Relaxed crystal structures

BiIrO4 (P21/c), relaxed in r2SCANh:
{"group": "P2_1/c", "cell": {"a": 7.528, "b": 5.475, "c": 7.464, "beta": 99.16}, "sites": [["Bi", "4e", 0.1658, 0.2201, 0.3859], ["Ir", "4e", 0.3389, 0.7318, 0.2018], ["O", "4e", 0.1177, 0.5412, 0.1873], ["O", "4e", 0.192, 0.0093, 0.129], ["O", "4e", 0.3373, 0.6321, 0.9484], ["O", "4e", 0.439, 0.0986, 0.7982]]}

Bi8Ir7O29(BO3) (P1), relaxed in r2SCANh:
{"group": "P1", "cell": {"a": 9.396, "b": 9.116, "c": 9.405, "alpha": 72.91, "beta": 104.18, "gamma": 61.89}, "sites": [["Bi", "1a", 0.6141, 0.3859, 0.7799], ["Bi", "1a", 0.3892, 0.0914, 0.7123], ["Bi", "1a", 0.8791, 0.832, 0.002], ["Bi", "1a", 0.1171, 0.6372, 0.4937], ["Bi", "1a", 0.6044, 0.8837, 0.2982], ["Bi", "1a", 0.3836, 0.6114, 0.2178], ["Bi", "1a", 0.8817, 0.3325, 0.516], ["Bi", "1a", 0.0843, 0.1851, -0.0241], ["B", "1a", 0.9023, 0.6554, 0.7051], ["Ir", "1a", 0.1993, 0.857, 0.8004], ["Ir", "1a", 0.7012, 0.5856, 0.0708], ["Ir", "1a", 0.2849, 0.8976, 0.4294], ["Ir", "1a", 0.7938, 0.1218, 0.2038], ["Ir", "1a", 0.1995, 0.3593, 0.2968], ["Ir", "1a", 0.7014, 0.0924, 0.5645], ["Ir", "1a", 0.3014, 0.3898, 0.9366], ["O", "1a", 0.8309, 0.3482, 0.7252], ["O", "1a", 0.1847, 0.0795, 0.8048], ["O", "1a", 0.674, 0.6278, 0.2629], ["O", "1a", 0.3015, 0.873, 0.2339], ["O", "1a", 0.8652, 0.135, 0.0332], ["O", "1a", 0.1339, 0.3533, 0.4732], ["O", "1a", 0.6279, 0.8405, 0.956], ["O", "1a", 0.3652, 0.6364, 0.5338], ["O", "1a", 0.0413, 0.9455, 0.3731], ["O", "1a", 0.9439, 0.5385, 0.1317], ["O", "1a", 0.4445, 0.6758, 0.9892], ["O", "1a", 0.5119, 0.8327, 0.5092], ["O", "1a", 0.2116, 0.6527, 0.7786], ["O", "1a", 0.8193, 0.8121, 0.7252], ["O", "1a", 0.2805, 0.9254, 0.631], ["O", "1a", 0.719, 0.5245, 0.9063], ["O", "1a", 0.807, 0.8987, 0.2052], ["O", "1a", 0.1792, 0.5897, 0.2884], ["O", "1a", 0.6708, 0.1179, 0.7534], ["O", "1a", 0.3207, 0.3552, 0.7483], ["O", "1a", 0.8681, 0.6575, 0.5547], ["O", "1a", 0.1276, 0.8311, 0.9714], ["O", "1a", 0.6254, 0.3484, 0.4633], ["O", "1a", 0.3597, 0.142, 0.0448], ["O", "1a", 0.044, 0.4781, 0.8489], ["O", "1a", 0.9465, 0.0368, 0.6274], ["O", "1a", 0.4534, 0.1606, 0.4767], ["O", "1a", 0.5504, 0.3063, 0.0243], ["O", "1a", 0.1746, 0.1641, 0.2839], ["O", "1a", 0.7908, 0.3229, 0.23], ["O", "1a", 0.2872, 0.4177, 0.1276], ["O", "1a", 0.7059, 0.0654, 0.3704]]}

Bi8BeIr7O32 (P1), relaxed in r2SCANh:
{"group": "P1", "cell": {"a": 9.354, "b": 9.014, "c": 9.501, "alpha": 72.93, "beta": 104.14, "gamma": 62.1}, "sites": [["Bi", "1a", 0.6141, 0.3859, 0.7799], ["Bi", "1a", 0.3992, 0.0868, 0.7077], ["Bi", "1a", 0.8847, 0.8346, 0.0026], ["Bi", "1a", 0.1181, 0.6312, 0.4891], ["Bi", "1a", 0.6128, 0.874, 0.3014], ["Bi", "1a", 0.3909, 0.605, 0.2103], ["Bi", "1a", 0.8868, 0.3498, 0.516], ["Bi", "1a", 0.0919, 0.1717, -0.0286], ["Be", "1a", 0.8905, 0.639, 0.6942], ["Ir", "1a", 0.2017, 0.8569, 0.7946], ["Ir", "1a", 0.7046, 0.5852, 0.0644], ["Ir", "1a", 0.2919, 0.8895, 0.4285], ["Ir", "1a", 0.7987, 0.1179, 0.201], ["Ir", "1a", 0.2029, 0.3571, 0.292], ["Ir", "1a", 0.7072, 0.0913, 0.5617], ["Ir", "1a", 0.3037, 0.3799, 0.935], ["O", "1a", 0.835, 0.341, 0.7277], ["O", "1a", 0.1894, 0.0843, 0.7918], ["O", "1a", 0.6708, 0.6293, 0.2512], ["O", "1a", 0.3174, 0.8589, 0.2402], ["O", "1a", 0.8681, 0.1278, 0.031], ["O", "1a", 0.1416, 0.3482, 0.4697], ["O", "1a", 0.6318, 0.8426, 0.9492], ["O", "1a", 0.3706, 0.6259, 0.5358], ["O", "1a", 0.0466, 0.9407, 0.366], ["O", "1a", 0.9476, 0.5386, 0.1321], ["O", "1a", 0.449, 0.6716, 0.9801], ["O", "1a", 0.5183, 0.8272, 0.5119], ["O", "1a", 0.2126, 0.6442, 0.7843], ["O", "1a", 0.8086, 0.8304, 0.7], ["O", "1a", 0.2846, 0.9152, 0.6282], ["O", "1a", 0.7286, 0.5239, 0.9026], ["O", "1a", 0.8127, 0.8907, 0.2032], ["O", "1a", 0.1804, 0.5925, 0.2834], ["O", "1a", 0.6679, 0.1238, 0.7458], ["O", "1a", 0.3286, 0.3451, 0.748], ["O", "1a", 0.8643, 0.6255, 0.5312], ["O", "1a", 0.1328, 0.8415, 0.9665], ["O", "1a", 0.6325, 0.3462, 0.4578], ["O", "1a", 0.3689, 0.1302, 0.0409], ["O", "1a", 0.058, 0.4515, 0.8537], ["O", "1a", 0.9509, 0.0357, 0.6256], ["O", "1a", 0.461, 0.1646, 0.4686], ["O", "1a", 0.5545, 0.2972, 0.0273], ["O", "1a", 0.1803, 0.1573, 0.2819], ["O", "1a", 0.7954, 0.3217, 0.2227], ["O", "1a", 0.286, 0.4146, 0.1223], ["O", "1a", 0.7215, 0.0534, 0.373]]}

Bi8Ir7SiO32 (P1), relaxed in r2SCANh:
{"group": "P1", "cell": {"a": 9.31, "b": 8.914, "c": 9.471, "alpha": 73.07, "beta": 103.76, "gamma": 61.99}, "sites": [["Bi", "1a", 0.6141, 0.3859, 0.7799], ["Bi", "1a", 0.3988, 0.0703, 0.7002], ["Bi", "1a", 0.8855, 0.8341, -0.0134], ["Bi", "1a", 0.1156, 0.6125, 0.4948], ["Bi", "1a", 0.6131, 0.8562, 0.2945], ["Bi", "1a", 0.4006, 0.5728, 0.2023], ["Bi", "1a", 0.8878, 0.3305, 0.5087], ["Bi", "1a", 0.117, 0.1212, -0.0066], ["Si", "1a", 0.8326, 0.5879, 0.7199], ["Ir", "1a", 0.2049, 0.841, 0.7893], ["Ir", "1a", 0.7097, 0.5789, 0.0524], ["Ir", "1a", 0.2922, 0.8703, 0.4237], ["Ir", "1a", 0.7986, 0.0964, 0.194], ["Ir", "1a", 0.2033, 0.3459, 0.287], ["Ir", "1a", 0.7079, 0.0718, 0.5573], ["Ir", "1a", 0.3028, 0.3618, 0.9305], ["O", "1a", 0.8159, 0.3902, 0.7017], ["O", "1a", 0.1893, 0.0687, 0.7887], ["O", "1a", 0.6787, 0.6031, 0.2495], ["O", "1a", 0.3241, 0.8323, 0.2373], ["O", "1a", 0.8673, 0.1022, 0.0164], ["O", "1a", 0.1352, 0.3378, 0.4636], ["O", "1a", 0.63, 0.8382, 0.9538], ["O", "1a", 0.3678, 0.611, 0.536], ["O", "1a", 0.0487, 0.9243, 0.3578], ["O", "1a", 0.9571, 0.5185, 0.1205], ["O", "1a", 0.4554, 0.6575, 0.9619], ["O", "1a", 0.5265, 0.7988, 0.506], ["O", "1a", 0.211, 0.6219, 0.7839], ["O", "1a", 0.7918, 0.8, 0.7082], ["O", "1a", 0.2741, 0.9134, 0.6107], ["O", "1a", 0.7234, 0.5605, 0.8472], ["O", "1a", 0.8208, 0.8628, 0.2067], ["O", "1a", 0.1922, 0.5692, 0.2865], ["O", "1a", 0.6758, 0.112, 0.7407], ["O", "1a", 0.3216, 0.3271, 0.7392], ["O", "1a", 0.8609, 0.613, 0.5412], ["O", "1a", 0.1373, 0.8262, 0.9668], ["O", "1a", 0.6358, 0.3319, 0.4494], ["O", "1a", 0.3707, 0.1079, 0.0452], ["O", "1a", 0.0523, 0.427, 0.8609], ["O", "1a", 0.9519, 0.014, 0.6299], ["O", "1a", 0.4514, 0.1562, 0.4615], ["O", "1a", 0.5506, 0.2774, 0.0194], ["O", "1a", 0.1901, 0.1358, 0.276], ["O", "1a", 0.7935, 0.3204, 0.1791], ["O", "1a", 0.2875, 0.4029, 0.1192], ["O", "1a", 0.7212, 0.0399, 0.3694]]}

Bi8MnIr7O32 (P1), relaxed in r2SCANh:
{"group": "P1", "cell": {"a": 9.249, "b": 9.4, "c": 9.087, "alpha": 72.33, "beta": 102.73, "gamma": 61.74}, "sites": [["Bi", "1a", 0.6141, 0.3859, 0.7799], ["Bi", "1a", 0.3819, 0.1105, 0.7459], ["Bi", "1a", 0.8843, 0.8108, 0.0075], ["Bi", "1a", 0.0972, 0.6687, 0.5133], ["Bi", "1a", 0.6115, 0.8684, 0.2955], ["Bi", "1a", 0.3815, 0.6101, 0.2455], ["Bi", "1a", 0.8848, 0.3144, 0.5164], ["Bi", "1a", 0.1016, 0.1754, 0.0112], ["Mn", "1a", 0.7949, 0.6283, 0.7113], ["Ir", "1a", 0.1946, 0.8535, 0.8173], ["Ir", "1a", 0.6974, 0.5822, 0.0805], ["Ir", "1a", 0.296, 0.8942, 0.4485], ["Ir", "1a", 0.7921, 0.1263, 0.2092], ["Ir", "1a", 0.1953, 0.3531, 0.3174], ["Ir", "1a", 0.6978, 0.0813, 0.5865], ["Ir", "1a", 0.2934, 0.3961, 0.9454], ["O", "1a", 0.8149, 0.4177, 0.7001], ["O", "1a", 0.1663, 0.0708, 0.8213], ["O", "1a", 0.6836, 0.5973, 0.2951], ["O", "1a", 0.3113, 0.8784, 0.2398], ["O", "1a", 0.8649, 0.1591, 0.03], ["O", "1a", 0.1222, 0.3192, 0.4998], ["O", "1a", 0.6264, 0.8235, 0.9934], ["O", "1a", 0.3649, 0.6497, 0.5357], ["O", "1a", 0.0439, 0.9608, 0.3812], ["O", "1a", 0.9491, 0.5143, 0.1322], ["O", "1a", 0.4403, 0.6701, 1.013], ["O", "1a", 0.5479, 0.8119, 0.5247], ["O", "1a", 0.2063, 0.6529, 0.793], ["O", "1a", 0.7877, 0.8234, 0.7366], ["O", "1a", 0.2932, 0.9158, 0.65], ["O", "1a", 0.6981, 0.5621, 0.8738], ["O", "1a", 0.818, 0.9099, 0.2052], ["O", "1a", 0.1663, 0.5696, 0.3206], ["O", "1a", 0.6807, 0.0965, 0.7959], ["O", "1a", 0.3053, 0.3813, 0.7371], ["O", "1a", 0.8636, 0.6641, 0.5365], ["O", "1a", 0.1212, 0.8169, 0.9988], ["O", "1a", 0.6269, 0.3253, 0.5008], ["O", "1a", 0.3631, 0.1503, 0.0344], ["O", "1a", 0.0463, 0.4593, 0.8749], ["O", "1a", 0.9465, 0.0142, 0.6364], ["O", "1a", 0.4415, 0.1693, 0.5145], ["O", "1a", 0.5475, 0.3135, 0.0222], ["O", "1a", 0.2073, 0.1508, 0.2961], ["O", "1a", 0.7873, 0.3277, 0.2325], ["O", "1a", 0.292, 0.4153, 0.1478], ["O", "1a", 0.6936, 0.07, 0.374]]}

Bi8GaIr7O32 (P1), relaxed in r2SCANh:
{"group": "P1", "cell": {"a": 9.252, "b": 9.465, "c": 9.048, "alpha": 72.17, "beta": 102.11, "gamma": 61.49}, "sites": [["Bi", "1a", 0.6141, 0.3859, 0.7799], ["Bi", "1a", 0.3793, 0.1024, 0.7472], ["Bi", "1a", 0.88, 0.804, 0], ["Bi", "1a", 0.092, 0.6615, 0.509], ["Bi", "1a", 0.6144, 0.8535, 0.2915], ["Bi", "1a", 0.3787, 0.6018, 0.2475], ["Bi", "1a", 0.8844, 0.3037, 0.5171], ["Bi", "1a", 0.0992, 0.1699, 0.0046], ["Ga", "1a", 0.7924, 0.6234, 0.7093], ["Ir", "1a", 0.1966, 0.8408, 0.8163], ["Ir", "1a", 0.6944, 0.5723, 0.0803], ["Ir", "1a", 0.2906, 0.889, 0.4394], ["Ir", "1a", 0.7913, 0.1183, 0.2049], ["Ir", "1a", 0.1943, 0.3436, 0.3152], ["Ir", "1a", 0.6956, 0.0763, 0.5827], ["Ir", "1a", 0.293, 0.3866, 0.942], ["O", "1a", 0.8222, 0.396, 0.7038], ["O", "1a", 0.1686, 0.0613, 0.8185], ["O", "1a", 0.676, 0.5869, 0.2936], ["O", "1a", 0.3026, 0.876, 0.2299], ["O", "1a", 0.865, 0.1544, 0.0233], ["O", "1a", 0.1244, 0.3038, 0.5001], ["O", "1a", 0.6251, 0.813, 0.9936], ["O", "1a", 0.3626, 0.6455, 0.5246], ["O", "1a", 0.0392, 0.9567, 0.3775], ["O", "1a", 0.9475, 0.5065, 0.1348], ["O", "1a", 0.4405, 0.657, 1.0122], ["O", "1a", 0.5383, 0.81, 0.5107], ["O", "1a", 0.209, 0.6405, 0.7931], ["O", "1a", 0.784, 0.8222, 0.7333], ["O", "1a", 0.291, 0.9011, 0.6472], ["O", "1a", 0.6949, 0.5539, 0.8705], ["O", "1a", 0.8182, 0.9042, 0.1998], ["O", "1a", 0.1643, 0.5591, 0.322], ["O", "1a", 0.6784, 0.0948, 0.7876], ["O", "1a", 0.2993, 0.3758, 0.7304], ["O", "1a", 0.8649, 0.6518, 0.5235], ["O", "1a", 0.1209, 0.8065, 0.9961], ["O", "1a", 0.6252, 0.3201, 0.4862], ["O", "1a", 0.3651, 0.1416, 0.0273], ["O", "1a", 0.053, 0.4494, 0.8788], ["O", "1a", 0.9409, 0.0117, 0.6421], ["O", "1a", 0.4424, 0.1601, 0.5086], ["O", "1a", 0.5476, 0.3026, 0.0199], ["O", "1a", 0.2023, 0.1437, 0.2922], ["O", "1a", 0.7865, 0.3205, 0.2255], ["O", "1a", 0.2952, 0.4003, 0.1505], ["O", "1a", 0.696, 0.0591, 0.375]]}

Bi8Ir7SbO32 (P1), relaxed in r2SCANh:
{"group": "P1", "cell": {"a": 9.28, "b": 9.509, "c": 9.109, "alpha": 72.41, "beta": 102.24, "gamma": 61.29}, "sites": [["Bi", "1a", 0.6141, 0.3859, 0.7799], ["Bi", "1a", 0.3762, 0.1256, 0.739], ["Bi", "1a", 0.885, 0.8318, 0.0066], ["Bi", "1a", 0.1089, 0.6779, 0.5115], ["Bi", "1a", 0.6125, 0.8865, 0.2774], ["Bi", "1a", 0.3771, 0.6261, 0.2397], ["Bi", "1a", 0.8888, 0.3243, 0.5081], ["Bi", "1a", 0.1084, 0.1793, 0.0126], ["Sb", "1a", 0.7895, 0.646, 0.7056], ["Ir", "1a", 0.1978, 0.8646, 0.8126], ["Ir", "1a", 0.6977, 0.5982, 0.0829], ["Ir", "1a", 0.2875, 0.9135, 0.4389], ["Ir", "1a", 0.7914, 0.1429, 0.205], ["Ir", "1a", 0.1967, 0.3652, 0.3118], ["Ir", "1a", 0.6958, 0.102, 0.5772], ["Ir", "1a", 0.2945, 0.4113, 0.9421], ["O", "1a", 0.8121, 0.4314, 0.6894], ["O", "1a", 0.1665, 0.0852, 0.8169], ["O", "1a", 0.6827, 0.6106, 0.2925], ["O", "1a", 0.3018, 0.8958, 0.2294], ["O", "1a", 0.8686, 0.1776, 0.0228], ["O", "1a", 0.1228, 0.3312, 0.4962], ["O", "1a", 0.6275, 0.8383, 0.9971], ["O", "1a", 0.3643, 0.6678, 0.5307], ["O", "1a", 0.0386, 0.9868, 0.3788], ["O", "1a", 0.9453, 0.5338, 0.1437], ["O", "1a", 0.4438, 0.6831, 1.0084], ["O", "1a", 0.5425, 0.829, 0.5067], ["O", "1a", 0.21, 0.6622, 0.7944], ["O", "1a", 0.7797, 0.8469, 0.7307], ["O", "1a", 0.2944, 0.9262, 0.6496], ["O", "1a", 0.6936, 0.5826, 0.8683], ["O", "1a", 0.8197, 0.9283, 0.1988], ["O", "1a", 0.1726, 0.58, 0.3233], ["O", "1a", 0.6793, 0.1163, 0.7877], ["O", "1a", 0.3045, 0.3976, 0.7286], ["O", "1a", 0.8667, 0.68, 0.522], ["O", "1a", 0.1258, 0.8287, 0.9963], ["O", "1a", 0.6276, 0.34, 0.4938], ["O", "1a", 0.3658, 0.1679, 0.0282], ["O", "1a", 0.0461, 0.4771, 0.8801], ["O", "1a", 0.945, 0.0283, 0.6445], ["O", "1a", 0.4426, 0.1841, 0.5067], ["O", "1a", 0.5509, 0.3231, 0.0184], ["O", "1a", 0.2047, 0.1658, 0.291], ["O", "1a", 0.7833, 0.3496, 0.2224], ["O", "1a", 0.2983, 0.4216, 0.152], ["O", "1a", 0.692, 0.0854, 0.3691]]}

Bi8ScIr7O32 (P1), relaxed in r2SCANh:
{"group": "P1", "cell": {"a": 9.31, "b": 9.532, "c": 9.081, "alpha": 72.2, "beta": 101.99, "gamma": 61.22}, "sites": [["Bi", "1a", 0.6141, 0.3859, 0.7799], ["Bi", "1a", 0.381, 0.1144, 0.7412], ["Bi", "1a", 0.8809, 0.8149, -0.0003], ["Bi", "1a", 0.0928, 0.6687, 0.5074], ["Bi", "1a", 0.6145, 0.8597, 0.282], ["Bi", "1a", 0.3752, 0.6149, 0.2448], ["Bi", "1a", 0.8869, 0.3097, 0.5151], ["Bi", "1a", 0.0976, 0.1788, -0.0015], ["Sc", "1a", 0.7887, 0.633, 0.7064], ["Ir", "1a", 0.1979, 0.849, 0.815], ["Ir", "1a", 0.6929, 0.5794, 0.0808], ["Ir", "1a", 0.287, 0.8999, 0.4329], ["Ir", "1a", 0.7911, 0.128, 0.2041], ["Ir", "1a", 0.1932, 0.3521, 0.313], ["Ir", "1a", 0.6966, 0.0889, 0.5794], ["Ir", "1a", 0.2975, 0.3921, 0.9437], ["O", "1a", 0.8272, 0.3889, 0.7084], ["O", "1a", 0.1751, 0.0624, 0.8204], ["O", "1a", 0.6734, 0.5947, 0.2935], ["O", "1a", 0.2987, 0.888, 0.2233], ["O", "1a", 0.8651, 0.1618, 0.0244], ["O", "1a", 0.1263, 0.3111, 0.5004], ["O", "1a", 0.625, 0.8177, 0.9947], ["O", "1a", 0.3621, 0.6569, 0.5168], ["O", "1a", 0.0402, 0.9639, 0.3735], ["O", "1a", 0.9463, 0.5119, 0.1324], ["O", "1a", 0.4389, 0.6669, 1.0114], ["O", "1a", 0.5312, 0.8245, 0.5002], ["O", "1a", 0.21, 0.6478, 0.7957], ["O", "1a", 0.7831, 0.8417, 0.726], ["O", "1a", 0.2913, 0.9073, 0.6425], ["O", "1a", 0.6953, 0.5492, 0.8808], ["O", "1a", 0.8158, 0.9169, 0.1949], ["O", "1a", 0.1641, 0.5651, 0.321], ["O", "1a", 0.6795, 0.1057, 0.7872], ["O", "1a", 0.3047, 0.3822, 0.731], ["O", "1a", 0.8665, 0.6576, 0.509], ["O", "1a", 0.1198, 0.8159, 0.9948], ["O", "1a", 0.6257, 0.3295, 0.4836], ["O", "1a", 0.3652, 0.151, 0.0269], ["O", "1a", 0.059, 0.4587, 0.8726], ["O", "1a", 0.9463, 0.019, 0.637], ["O", "1a", 0.4419, 0.1732, 0.5067], ["O", "1a", 0.5496, 0.31, 0.0196], ["O", "1a", 0.1982, 0.1541, 0.2917], ["O", "1a", 0.7832, 0.3268, 0.2286], ["O", "1a", 0.295, 0.4082, 0.1475], ["O", "1a", 0.7032, 0.0653, 0.3765]]}

Bi8InIr7O32 (P1), relaxed in r2SCANh:
{"group": "P1", "cell": {"a": 9.293, "b": 9.549, "c": 9.101, "alpha": 72.3, "beta": 101.96, "gamma": 61.32}, "sites": [["Bi", "1a", 0.6141, 0.3859, 0.7799], ["Bi", "1a", 0.3769, 0.1212, 0.7403], ["Bi", "1a", 0.8759, 0.8266, -0.0039], ["Bi", "1a", 0.0938, 0.6758, 0.5039], ["Bi", "1a", 0.6118, 0.8746, 0.2763], ["Bi", "1a", 0.3706, 0.6215, 0.2429], ["Bi", "1a", 0.8827, 0.321, 0.51], ["Bi", "1a", 0.1005, 0.1831, 0.0033], ["In", "1a", 0.7824, 0.6421, 0.7017], ["Ir", "1a", 0.1967, 0.8566, 0.8131], ["Ir", "1a", 0.6903, 0.5895, 0.0794], ["Ir", "1a", 0.2823, 0.9095, 0.4305], ["Ir", "1a", 0.7891, 0.1389, 0.202], ["Ir", "1a", 0.1931, 0.359, 0.3097], ["Ir", "1a", 0.6931, 0.0971, 0.5747], ["Ir", "1a", 0.2934, 0.4024, 0.9391], ["O", "1a", 0.8233, 0.3967, 0.7051], ["O", "1a", 0.1738, 0.069, 0.818], ["O", "1a", 0.6683, 0.6072, 0.2862], ["O", "1a", 0.2907, 0.8976, 0.2208], ["O", "1a", 0.8651, 0.1758, 0.0208], ["O", "1a", 0.1269, 0.3149, 0.4963], ["O", "1a", 0.6228, 0.8297, 0.9891], ["O", "1a", 0.3602, 0.6672, 0.5149], ["O", "1a", 0.0379, 0.9756, 0.3762], ["O", "1a", 0.9385, 0.5251, 0.1427], ["O", "1a", 0.4357, 0.6786, 1.0072], ["O", "1a", 0.523, 0.8445, 0.4895], ["O", "1a", 0.2074, 0.6614, 0.7899], ["O", "1a", 0.7856, 0.8507, 0.7266], ["O", "1a", 0.2937, 0.9145, 0.6422], ["O", "1a", 0.6876, 0.56, 0.8808], ["O", "1a", 0.8126, 0.9308, 0.1914], ["O", "1a", 0.1664, 0.573, 0.3229], ["O", "1a", 0.6748, 0.1158, 0.7839], ["O", "1a", 0.2952, 0.3953, 0.7259], ["O", "1a", 0.867, 0.6645, 0.5019], ["O", "1a", 0.1202, 0.8234, 0.9925], ["O", "1a", 0.6215, 0.3377, 0.4803], ["O", "1a", 0.3669, 0.1588, 0.0213], ["O", "1a", 0.058, 0.4663, 0.8858], ["O", "1a", 0.9398, 0.0331, 0.6423], ["O", "1a", 0.4425, 0.1781, 0.5034], ["O", "1a", 0.5453, 0.3203, 0.0155], ["O", "1a", 0.1909, 0.1654, 0.2818], ["O", "1a", 0.775, 0.3382, 0.2249], ["O", "1a", 0.2944, 0.4132, 0.1522], ["O", "1a", 0.6954, 0.0716, 0.3745]]}
